Relaxed structures from a DFT study of cyclo[CH2CH2CH2CH2CH2] adsorbed on W(110)

They can include metastable forms and reference structures, such as a clean host or a free molecule. Learned potentials proposed many of the starting structures, and made any amorphous part.

A slab (C5H10W64), relaxed in rev-vdW-DF2 with the first 32 atoms held:
79
Lattice="10.9878 0 0 -3.6626 10.3594 0 0 0 25" pbc="T T F"
W 0 0 6
W 2.747 0 6
W 5.494 0 6
W 8.241 0 6
W -0.916 2.59 6
W 1.831 2.59 6
W 4.578 2.59 6
W 7.325 2.59 6
W -1.831 5.18 6
W 0.916 5.18 6
W 3.663 5.18 6
W 6.41 5.18 6
W -2.747 7.769 6
W 0 7.769 6
W 2.747 7.769 6
W 5.494 7.769 6
W 0.916 1.295 8.243
W 3.663 1.295 8.243
W 6.41 1.295 8.243
W 9.156 1.295 8.243
W 0 3.885 8.243
W 2.747 3.885 8.243
W 5.494 3.885 8.243
W 8.241 3.885 8.243
W -0.916 6.475 8.243
W 1.831 6.475 8.243
W 4.578 6.475 8.243
W 7.325 6.475 8.243
W -1.831 9.064 8.243
W 0.916 9.064 8.243
W 3.663 9.064 8.243
W 6.41 9.064 8.243
W 0 0 10.492
W 2.748 0 10.49
W 5.494 0 10.487
W 8.241 0.001 10.489
W 1.831 2.59 10.49
W 4.578 2.59 10.49
W 7.324 2.59 10.488
W 10.071 2.59 10.488
W -1.831 5.18 10.486
W 0.916 5.179 10.487
W 3.664 5.179 10.491
W 6.409 5.18 10.489
W -2.747 7.769 10.49
W -0.001 7.77 10.488
W 2.747 7.77 10.488
W 5.493 7.77 10.491
W 1.827 6.482 12.649
W 0.912 1.291 12.657
W 3.662 1.285 12.652
W 6.409 1.291 12.656
W 9.155 1.296 12.659
W -0.009 3.883 12.65
W 2.74 3.88 12.664
W 5.502 3.88 12.661
W 8.243 3.887 12.655
W -0.914 6.474 12.658
W 4.58 6.485 12.659
W 7.332 6.48 12.651
W -1.83 9.064 12.661
W 0.916 9.065 12.659
W 3.662 9.07 12.656
W 6.411 9.068 12.661
H 2.663 3.852 14.951
H 5.442 4.091 15.072
H 4.67 6.273 15.11
H 2.344 6.175 15.62
C 2.746 4.051 16.056
C 5.125 4.372 16.11
C 4.472 5.77 16.089
H 4.18 2.377 16.186
C 2.958 5.547 16.291
H 1.817 3.648 16.485
C 4.03 3.4 16.567
H 6.043 4.322 16.711
H 4.899 6.447 16.843
H 2.665 5.804 17.322
H 4.001 3.345 17.669

A slab (C5H10W64), relaxed in rev-vdW-DF2 with the first 32 atoms held:
79
Lattice="10.9878 0 0 -3.6626 10.3594 0 0 0 25" pbc="T T F"
W 0 0 6
W 2.747 0 6
W 5.494 0 6
W 8.241 0 6
W -0.916 2.59 6
W 1.831 2.59 6
W 4.578 2.59 6
W 7.325 2.59 6
W -1.831 5.18 6
W 0.916 5.18 6
W 3.663 5.18 6
W 6.41 5.18 6
W -2.747 7.769 6
W 0 7.769 6
W 2.747 7.769 6
W 5.494 7.769 6
W 0.916 1.295 8.243
W 3.663 1.295 8.243
W 6.41 1.295 8.243
W 9.156 1.295 8.243
W 0 3.885 8.243
W 2.747 3.885 8.243
W 5.494 3.885 8.243
W 8.241 3.885 8.243
W -0.916 6.475 8.243
W 1.831 6.475 8.243
W 4.578 6.475 8.243
W 7.325 6.475 8.243
W -1.831 9.064 8.243
W 0.916 9.064 8.243
W 3.663 9.064 8.243
W 6.41 9.064 8.243
W 0 0.001 10.487
W 2.747 -0.001 10.489
W 5.494 0.001 10.491
W 8.241 0 10.489
W -0.916 2.59 10.489
W 1.832 2.59 10.487
W 4.578 2.59 10.488
W 7.326 2.589 10.491
W -1.832 5.179 10.49
W 0.916 5.179 10.49
W 3.662 5.18 10.488
W 6.41 5.179 10.487
W -2.747 7.77 10.488
W 0 7.769 10.492
W 2.747 7.77 10.49
W 5.494 7.769 10.486
W 5.486 3.885 12.649
W 0.921 1.297 12.654
W 3.658 1.294 12.657
W 6.401 1.29 12.66
W 9.165 1.288 12.661
W 0.009 3.889 12.652
W 2.747 3.884 12.66
W 8.241 3.893 12.665
W -0.913 6.479 12.658
W 1.832 6.474 12.661
W 4.579 6.472 12.658
W 7.324 6.483 12.651
W -1.832 9.066 12.659
W 0.913 9.062 12.661
W 3.66 9.056 12.65
W 6.409 9.06 12.654
H 9.032 1.243 15.01
H 8.199 3.96 14.962
H 6.726 1.243 15.144
H 5.981 3.407 15.815
H -0.767 3.061 16.023
C 8.706 1.456 16.064
C 7.167 1.562 16.119
C 8.137 3.792 16.073
C 6.844 3.045 16.399
C 9.248 2.828 16.485
H 8.21 4.797 16.516
H 9.114 0.62 16.65
H 6.723 0.887 16.865
H 6.597 3.189 17.463
H 9.381 2.867 17.579

A slab (C5H10W64), relaxed in rev-vdW-DF2 with the first 32 atoms held:
79
Lattice="10.9878 0 0 -3.6626 10.3594 0 0 0 25" pbc="T T F"
W 0 0 6
W 2.747 0 6
W 5.494 0 6
W 8.241 0 6
W -0.916 2.59 6
W 1.831 2.59 6
W 4.578 2.59 6
W 7.325 2.59 6
W -1.831 5.18 6
W 0.916 5.18 6
W 3.663 5.18 6
W 6.41 5.18 6
W -2.747 7.769 6
W 0 7.769 6
W 2.747 7.769 6
W 5.494 7.769 6
W 0.916 1.295 8.243
W 3.663 1.295 8.243
W 6.41 1.295 8.243
W 9.156 1.295 8.243
W 0 3.885 8.243
W 2.747 3.885 8.243
W 5.494 3.885 8.243
W 8.241 3.885 8.243
W -0.916 6.475 8.243
W 1.831 6.475 8.243
W 4.578 6.475 8.243
W 7.325 6.475 8.243
W -1.831 9.064 8.243
W 0.916 9.064 8.243
W 3.663 9.064 8.243
W 6.41 9.064 8.243
W 0 0 10.487
W 2.747 0 10.486
W 5.494 0 10.489
W 8.24 0.001 10.491
W -0.916 2.59 10.49
W 1.832 2.59 10.488
W 4.579 2.59 10.488
W 7.326 2.59 10.49
W -1.832 5.18 10.49
W 0.915 5.179 10.492
W 3.663 5.179 10.489
W 6.409 5.18 10.487
W -2.746 7.769 10.488
W 0 7.77 10.49
W 2.748 7.77 10.491
W 5.494 7.769 10.488
W 6.414 9.057 12.649
W 0.925 1.297 12.651
W 3.66 1.293 12.655
W 6.401 1.3 12.661
W 9.164 1.299 12.664
W 0.003 3.889 12.657
W 2.749 3.885 12.659
W 5.495 3.89 12.655
W 8.242 3.895 12.652
W -0.917 6.475 12.661
W 1.83 6.471 12.661
W 4.579 6.47 12.656
W 7.325 6.475 12.66
W -1.833 9.065 12.658
W 0.909 9.059 12.65
W 3.661 9.055 12.66
H 6.444 1.112 15.038
H 9.25 1.318 14.956
H 3.561 9.294 15.116
H 5.871 9.371 15.697
C 6.755 0.85 16.084
C 9.139 1.15 16.064
H 7.716 2.838 16.117
C 3.736 9.806 16.095
C 5.246 10.022 16.333
H 10.061 1.556 16.504
C 7.852 1.826 16.531
H 5.831 0.918 16.675
H 3.284 9.14 16.844
H 5.507 9.793 17.379
H 7.861 1.913 17.631

A slab (C5H10W64), relaxed in rev-vdW-DF2 with the first 32 atoms held:
79
Lattice="10.9878 0 0 -3.6626 10.3594 0 0 0 25" pbc="T T F"
W 0 0 6
W 2.747 0 6
W 5.494 0 6
W 8.241 0 6
W -0.916 2.59 6
W 1.831 2.59 6
W 4.578 2.59 6
W 7.325 2.59 6
W -1.831 5.18 6
W 0.916 5.18 6
W 3.663 5.18 6
W 6.41 5.18 6
W -2.747 7.769 6
W 0 7.769 6
W 2.747 7.769 6
W 5.494 7.769 6
W 0.916 1.295 8.243
W 3.663 1.295 8.243
W 6.41 1.295 8.243
W 9.156 1.295 8.243
W 0 3.885 8.243
W 2.747 3.885 8.243
W 5.494 3.885 8.243
W 8.241 3.885 8.243
W -0.916 6.475 8.243
W 1.831 6.475 8.243
W 4.578 6.475 8.243
W 7.325 6.475 8.243
W -1.831 9.064 8.243
W 0.916 9.064 8.243
W 3.663 9.064 8.243
W 6.41 9.064 8.243
W 0 0 10.492
W 2.748 0 10.49
W 5.494 -0.001 10.487
W 8.241 0 10.489
W 1.831 2.59 10.49
W 4.578 2.59 10.49
W 7.324 2.59 10.488
W 10.071 2.589 10.488
W -1.831 5.18 10.486
W 0.916 5.179 10.487
W 3.664 5.179 10.491
W 6.409 5.18 10.489
W -2.747 7.769 10.49
W -0.001 7.77 10.488
W 2.747 7.77 10.488
W 5.493 7.769 10.491
W 1.828 6.482 12.649
W 0.912 1.29 12.657
W 3.661 1.284 12.652
W 6.409 1.289 12.655
W 9.155 1.295 12.659
W -0.009 3.883 12.651
W 2.739 3.881 12.664
W 5.502 3.879 12.661
W 8.244 3.886 12.654
W -0.913 6.474 12.658
W 4.58 6.484 12.659
W 7.331 6.48 12.651
W -1.83 9.064 12.661
W 0.916 9.064 12.66
W 3.662 9.069 12.657
W 6.411 9.067 12.661
H 2.661 3.868 14.957
H 5.477 4.031 15.015
H 4.714 6.209 15.154
H 2.412 6.151 15.774
H 4.19 2.292 16.052
C 2.787 3.998 16.069
C 5.175 4.269 16.07
C 4.549 5.679 16.123
C 3.04 5.474 16.379
C 4.072 3.293 16.499
H 1.865 3.589 16.507
H 6.103 4.173 16.651
H 5.019 6.32 16.882
H 2.8 5.671 17.437
H 4.074 3.17 17.596

A slab (C5H10W64), relaxed in rev-vdW-DF2 with the first 32 atoms held:
79
Lattice="10.9878 0 0 -3.6626 10.3594 0 0 0 25" pbc="T T F"
W 0 0 6
W 2.747 0 6
W 5.494 0 6
W 8.241 0 6
W -0.916 2.59 6
W 1.831 2.59 6
W 4.578 2.59 6
W 7.325 2.59 6
W -1.831 5.18 6
W 0.916 5.18 6
W 3.663 5.18 6
W 6.41 5.18 6
W -2.747 7.769 6
W 0 7.769 6
W 2.747 7.769 6
W 5.494 7.769 6
W 0.916 1.295 8.243
W 3.663 1.295 8.243
W 6.41 1.295 8.243
W 9.156 1.295 8.243
W 0 3.885 8.243
W 2.747 3.885 8.243
W 5.494 3.885 8.243
W 8.241 3.885 8.243
W -0.916 6.475 8.243
W 1.831 6.475 8.243
W 4.578 6.475 8.243
W 7.325 6.475 8.243
W -1.831 9.064 8.243
W 0.916 9.064 8.243
W 3.663 9.064 8.243
W 6.41 9.064 8.243
W 0 -0.001 10.488
W 2.747 0 10.486
W 5.494 0 10.49
W 8.242 0 10.492
W -0.915 2.59 10.49
W 1.831 2.59 10.487
W 4.579 2.589 10.488
W 7.325 2.59 10.49
W -1.83 5.179 10.49
W 0.915 5.18 10.491
W 3.663 5.18 10.488
W 6.41 5.18 10.487
W -2.746 7.769 10.488
W 0.001 7.769 10.489
W 2.748 7.769 10.491
W 5.495 7.77 10.489
W 2.756 3.883 12.648
W 0.919 9.073 12.65
W 0.917 1.286 12.651
W 3.662 1.296 12.658
W 6.41 1.296 12.661
W 9.154 1.291 12.658
W -0.001 3.877 12.664
W 5.495 3.885 12.659
W 8.233 3.881 12.653
W -0.922 6.481 12.661
W 1.841 6.479 12.66
W 4.585 6.476 12.656
W 7.322 6.473 12.656
W -1.83 9.067 12.655
W 3.666 9.068 12.661
W 6.411 9.063 12.659
H 0.046 3.798 14.971
H -0.673 6.518 15.07
H 1.64 6.483 15.078
H 2.339 4.279 15.654
C 0.198 3.957 16.075
C 1.241 6.156 16.072
C -0.295 6.309 16.104
H 9.129 4.752 16.183
C 1.535 4.66 16.308
H 0.127 2.953 16.518
C -0.847 4.955 16.569
H -0.64 7.16 16.709
H 1.748 6.805 16.8
H 1.863 4.492 17.347
H -0.898 4.919 17.671
